Relaxed structures from a DFT study of CH3C(N)NC(CH2)CH2O adsorbed on Cu(111)

They can include metastable forms and reference structures, such as a clean host or a free molecule. Learned potentials proposed many of the starting structures, and made any amorphous part.

A slab (C5Cu64H7N2O), relaxed in rev-vdW-DF2 with the first 32 atoms held:
79
Lattice="10.2041 0 0 -5.102 8.837 0 0 0 25" pbc="T T F"
Cu 1.276 0.736 6
Cu 3.826 0.736 6
Cu 6.378 0.736 6
Cu 8.929 0.736 6
Cu 0 2.946 6
Cu 2.551 2.946 6
Cu 5.102 2.946 6
Cu 7.653 2.946 6
Cu -1.276 5.155 6
Cu 1.275 5.155 6
Cu 3.826 5.155 6
Cu 6.378 5.155 6
Cu -2.551 7.364 6
Cu 0 7.364 6
Cu 2.551 7.364 6
Cu 5.102 7.364 6
Cu 0 0 8.083
Cu 2.551 0 8.083
Cu 5.102 0 8.083
Cu 7.653 0 8.083
Cu -1.276 2.209 8.083
Cu 1.275 2.209 8.083
Cu 3.826 2.209 8.083
Cu 6.378 2.209 8.083
Cu -2.551 4.418 8.083
Cu 0 4.418 8.083
Cu 2.551 4.418 8.083
Cu 5.102 4.418 8.083
Cu -3.827 6.628 8.083
Cu -1.276 6.628 8.083
Cu 1.276 6.628 8.083
Cu 3.826 6.628 8.083
Cu -0.026 1.471 10.127
Cu 2.531 1.49 10.136
Cu 5.084 1.482 10.139
Cu 7.653 1.478 10.143
Cu -1.302 3.708 10.145
Cu 3.802 3.711 10.125
Cu 6.363 3.691 10.139
Cu 5.069 5.913 10.129
Cu 1.248 8.103 10.144
Cu 1.253 3.725 10.164
Cu -2.55 5.905 10.187
Cu -0.025 5.888 10.22
Cu 2.511 5.905 10.162
Cu -3.822 8.089 10.172
Cu -1.307 8.106 10.162
Cu 3.809 8.15 10.185
Cu 0.052 2.947 12.11
Cu 1.284 0.736 12.166
Cu 3.8 0.805 12.195
Cu 6.337 0.761 12.155
Cu 2.545 2.972 12.179
Cu 5.045 2.973 12.189
Cu 7.525 2.971 12.185
Cu 3.804 5.176 12.206
Cu 6.283 5.174 12.184
Cu 0.045 7.434 12.175
Cu 2.558 7.4 12.191
Cu 5.073 7.378 12.208
Cu -1.38 5.125 12.283
Cu -2.628 7.36 12.327
Cu 8.924 0.699 12.413
Cu 1.316 5.218 12.374
N 8.842 2.329 13.458
O -1.151 7.421 13.721
N -0.972 4.5 14.196
C -0.837 3.154 14.359
H 1.727 4.229 14.737
C -0.072 5.431 14.673
C 1.292 5.23 14.76
C -0.679 6.798 14.914
H 1.931 6.03 15.136
H 0.722 2.033 15.331
H 0.076 7.455 15.382
C -0.202 2.569 15.598
H -1.529 6.679 15.612
H -0.894 1.827 16.02
H 0.032 3.333 16.349

A slab (C5Cu64H7N2O), relaxed in rev-vdW-DF2 with the first 32 atoms held:
79
Lattice="10.2041 0 0 -5.102 8.837 0 0 0 25" pbc="T T F"
Cu 1.276 0.736 6
Cu 3.826 0.736 6
Cu 6.378 0.736 6
Cu 8.929 0.736 6
Cu 0 2.946 6
Cu 2.551 2.946 6
Cu 5.102 2.946 6
Cu 7.653 2.946 6
Cu -1.276 5.155 6
Cu 1.275 5.155 6
Cu 3.826 5.155 6
Cu 6.378 5.155 6
Cu -2.551 7.364 6
Cu 0 7.364 6
Cu 2.551 7.364 6
Cu 5.102 7.364 6
Cu 0 0 8.083
Cu 2.551 0 8.083
Cu 5.102 0 8.083
Cu 7.653 0 8.083
Cu -1.276 2.209 8.083
Cu 1.275 2.209 8.083
Cu 3.826 2.209 8.083
Cu 6.378 2.209 8.083
Cu -2.551 4.418 8.083
Cu 0 4.418 8.083
Cu 2.551 4.418 8.083
Cu 5.102 4.418 8.083
Cu -3.827 6.628 8.083
Cu -1.276 6.628 8.083
Cu 1.276 6.628 8.083
Cu 3.826 6.628 8.083
Cu -0.011 1.482 10.126
Cu 2.539 1.485 10.132
Cu 5.069 1.477 10.126
Cu 7.622 1.48 10.123
Cu -1.296 3.69 10.136
Cu 6.352 3.698 10.147
Cu -2.572 5.917 10.148
Cu -3.821 8.113 10.135
Cu 3.799 8.113 10.144
Cu 1.255 3.71 10.168
Cu 3.803 3.721 10.182
Cu -0.003 5.916 10.167
Cu 2.543 5.897 10.186
Cu 5.074 5.9 10.152
Cu -1.316 8.082 10.248
Cu 1.238 8.101 10.15
Cu -1.294 5.136 12.149
Cu 5.068 7.48 12.131
Cu 1.259 0.802 12.182
Cu 3.791 0.762 12.223
Cu 6.347 0.785 12.175
Cu 8.901 0.803 12.175
Cu -0.036 2.943 12.204
Cu 2.533 2.93 12.204
Cu 5.071 2.914 12.196
Cu 7.63 2.944 12.19
Cu 1.239 5.072 12.248
Cu 6.364 5.079 12.185
Cu 2.568 7.464 12.186
Cu 3.818 5.13 12.312
Cu -0.076 7.411 12.297
Cu -2.577 7.418 12.46
N 6.212 6.519 13.468
O 1.424 6.576 13.573
N 4.124 5.792 14.188
C 5.275 6.437 14.435
C 1.867 6.524 14.931
C 3.081 5.631 15.126
H 2.124 7.557 15.241
H 1.045 6.163 15.571
H -4.279 8.117 15.572
C 5.562 7.096 15.757
C 3.125 4.712 16.101
H 4.007 4.087 16.247
H 6.372 6.551 16.266
H 4.685 7.119 16.415
H 2.273 4.559 16.764

A slab (C5Cu64H7N2O), relaxed in rev-vdW-DF2 with the first 32 atoms held:
79
Lattice="10.2041 0 0 -5.102 8.837 0 0 0 25" pbc="T T F"
Cu 1.276 0.736 6
Cu 3.826 0.736 6
Cu 6.378 0.736 6
Cu 8.929 0.736 6
Cu 0 2.946 6
Cu 2.551 2.946 6
Cu 5.102 2.946 6
Cu 7.653 2.946 6
Cu -1.276 5.155 6
Cu 1.275 5.155 6
Cu 3.826 5.155 6
Cu 6.378 5.155 6
Cu -2.551 7.364 6
Cu 0 7.364 6
Cu 2.551 7.364 6
Cu 5.102 7.364 6
Cu 0 0 8.083
Cu 2.551 0 8.083
Cu 5.102 0 8.083
Cu 7.653 0 8.083
Cu -1.276 2.209 8.083
Cu 1.275 2.209 8.083
Cu 3.826 2.209 8.083
Cu 6.378 2.209 8.083
Cu -2.551 4.418 8.083
Cu 0 4.418 8.083
Cu 2.551 4.418 8.083
Cu 5.102 4.418 8.083
Cu -3.827 6.628 8.083
Cu -1.276 6.628 8.083
Cu 1.276 6.628 8.083
Cu 3.826 6.628 8.083
Cu -0.015 1.484 10.128
Cu 2.54 1.481 10.141
Cu 7.634 1.486 10.135
Cu -1.302 3.699 10.13
Cu -2.57 5.909 10.123
Cu -0.015 5.909 10.146
Cu -3.845 8.108 10.133
Cu 5.064 1.491 10.157
Cu 1.258 3.701 10.164
Cu 3.809 3.712 10.171
Cu 6.332 3.681 10.174
Cu 2.55 5.895 10.192
Cu 5.07 5.898 10.152
Cu -1.288 8.141 10.197
Cu 1.254 8.094 10.167
Cu 3.786 8.104 10.169
Cu 1.222 0.731 12.173
Cu 6.381 0.761 12.163
Cu 8.911 0.77 12.205
Cu -0.059 2.944 12.185
Cu 2.469 2.973 12.177
Cu 7.64 2.957 12.198
Cu 1.214 5.114 12.209
Cu -1.322 5.156 12.184
Cu 6.401 5.184 12.173
Cu -2.584 7.369 12.195
Cu -0.064 7.382 12.234
Cu 5.108 7.406 12.178
Cu 3.79 0.693 12.343
Cu 5.128 2.987 12.285
Cu 3.889 5.205 12.315
Cu 2.57 7.434 12.268
N 3.741 2.272 13.475
O 1.579 6.382 13.685
C 4.446 5.476 14.349
H 5.345 4.881 14.537
H 4.582 6.549 14.527
C 3.503 2.523 14.778
C 3.216 4.932 14.806
C 2.021 5.875 14.949
N 3.06 3.685 15.232
H 1.197 5.326 15.432
H 2.859 0.61 15.485
H 2.306 6.732 15.587
H 4.591 0.915 15.673
C 3.598 1.382 15.753
H 3.42 1.722 16.78

A slab (C5Cu64H7N2O), relaxed in rev-vdW-DF2 with the first 32 atoms held:
79
Lattice="10.2041 0 0 -5.102 8.837 0 0 0 25" pbc="T T F"
Cu 1.276 0.736 6
Cu 3.826 0.736 6
Cu 6.378 0.736 6
Cu 8.929 0.736 6
Cu 0 2.946 6
Cu 2.551 2.946 6
Cu 5.102 2.946 6
Cu 7.653 2.946 6
Cu -1.276 5.155 6
Cu 1.275 5.155 6
Cu 3.826 5.155 6
Cu 6.378 5.155 6
Cu -2.551 7.364 6
Cu 0 7.364 6
Cu 2.551 7.364 6
Cu 5.102 7.364 6
Cu 0 0 8.083
Cu 2.551 0 8.083
Cu 5.102 0 8.083
Cu 7.653 0 8.083
Cu -1.276 2.209 8.083
Cu 1.275 2.209 8.083
Cu 3.826 2.209 8.083
Cu 6.378 2.209 8.083
Cu -2.551 4.418 8.083
Cu 0 4.418 8.083
Cu 2.551 4.418 8.083
Cu 5.102 4.418 8.083
Cu -3.827 6.628 8.083
Cu -1.276 6.628 8.083
Cu 1.276 6.628 8.083
Cu 3.826 6.628 8.083
Cu -0.028 1.479 10.136
Cu 2.524 1.486 10.127
Cu -1.32 3.684 10.149
Cu 1.24 3.696 10.118
Cu -0.021 5.909 10.132
Cu 2.53 5.905 10.134
Cu -1.302 8.102 10.132
Cu 3.816 8.111 10.135
Cu 5.086 1.492 10.163
Cu 7.603 1.482 10.192
Cu 3.818 3.689 10.154
Cu 6.363 3.702 10.165
Cu -2.583 5.926 10.226
Cu 5.097 5.892 10.169
Cu -3.816 8.101 10.197
Cu 1.251 8.129 10.162
Cu 3.717 0.789 12.138
Cu 8.919 0.728 12.2
Cu 1.2 0.776 12.202
Cu 7.695 2.946 12.245
Cu -0.015 2.956 12.198
Cu 2.487 2.98 12.174
Cu 5.007 2.973 12.204
Cu -1.272 5.136 12.176
Cu 1.258 5.156 12.187
Cu 3.769 5.189 12.194
Cu -0.001 7.31 12.184
Cu 2.555 7.362 12.185
Cu 5.079 7.381 12.221
Cu 6.367 0.719 12.314
Cu 6.352 5.22 12.29
Cu -2.604 7.386 12.49
N -1.123 8.183 13.504
O 6.327 3.486 13.629
N 5.698 0.745 14.204
C 4.568 0.076 14.471
C 6.194 3.048 14.98
C 6.392 1.551 15.132
H 5.175 3.314 15.328
H 6.927 3.577 15.613
H 2.853 0.419 15.688
C 3.903 0.122 15.822
C 7.226 1.037 16.048
H 2.248 8.795 16.155
H -1.202 7.949 16.259
H 4.405 0.808 16.514
H 7.809 1.688 16.7

A slab (C5Cu64H7N2O), relaxed in rev-vdW-DF2 with the first 32 atoms held:
79
Lattice="10.2041 0 0 -5.102 8.837 0 0 0 25" pbc="T T F"
Cu 1.276 0.736 6
Cu 3.826 0.736 6
Cu 6.378 0.736 6
Cu 8.929 0.736 6
Cu 0 2.946 6
Cu 2.551 2.946 6
Cu 5.102 2.946 6
Cu 7.653 2.946 6
Cu -1.276 5.155 6
Cu 1.275 5.155 6
Cu 3.826 5.155 6
Cu 6.378 5.155 6
Cu -2.551 7.364 6
Cu 0 7.364 6
Cu 2.551 7.364 6
Cu 5.102 7.364 6
Cu 0 0 8.083
Cu 2.551 0 8.083
Cu 5.102 0 8.083
Cu 7.653 0 8.083
Cu -1.276 2.209 8.083
Cu 1.275 2.209 8.083
Cu 3.826 2.209 8.083
Cu 6.378 2.209 8.083
Cu -2.551 4.418 8.083
Cu 0 4.418 8.083
Cu 2.551 4.418 8.083
Cu 5.102 4.418 8.083
Cu -3.827 6.628 8.083
Cu -1.276 6.628 8.083
Cu 1.276 6.628 8.083
Cu 3.826 6.628 8.083
Cu 2.52 1.481 10.133
Cu -1.293 3.7 10.124
Cu 1.247 3.708 10.128
Cu 3.803 3.684 10.125
Cu 6.351 3.698 10.129
Cu 2.528 5.913 10.125
Cu -3.84 8.113 10.134
Cu -0.043 1.467 10.173
Cu 5.088 1.478 10.151
Cu 7.641 1.462 10.207
Cu -2.593 5.89 10.185
Cu -0.009 5.935 10.164
Cu 5.106 5.882 10.176
Cu -1.276 8.098 10.178
Cu 1.245 8.14 10.186
Cu 3.805 8.119 10.166
Cu 7.69 3.025 12.127
Cu 2.595 7.369 12.146
Cu 1.255 0.751 12.207
Cu 3.734 0.763 12.188
Cu -0.014 2.969 12.177
Cu 2.493 2.962 12.18
Cu 4.979 2.973 12.175
Cu 1.25 5.132 12.202
Cu -1.262 5.208 12.18
Cu 3.778 5.177 12.155
Cu -2.58 7.387 12.214
Cu 5.122 7.361 12.183
Cu 6.271 0.805 12.274
Cu -0.074 7.428 12.33
Cu 8.972 0.728 12.385
Cu 6.385 5.217 12.45
N 6.252 3.574 13.501
O 1.42 7.269 13.709
N 6.648 1.387 14.209
C 6.793 2.735 14.379
C 7.571 0.463 14.643
C 8.938 0.687 14.717
H -0.853 1.697 14.735
C 1.897 7.914 14.889
H 4.488 8.729 15.081
H -1.834 3.841 15.345
H 2.676 7.279 15.346
C 7.447 3.306 15.616
H 1.057 8.018 15.601
H 6.763 4.047 16.054
H 7.685 2.535 16.358
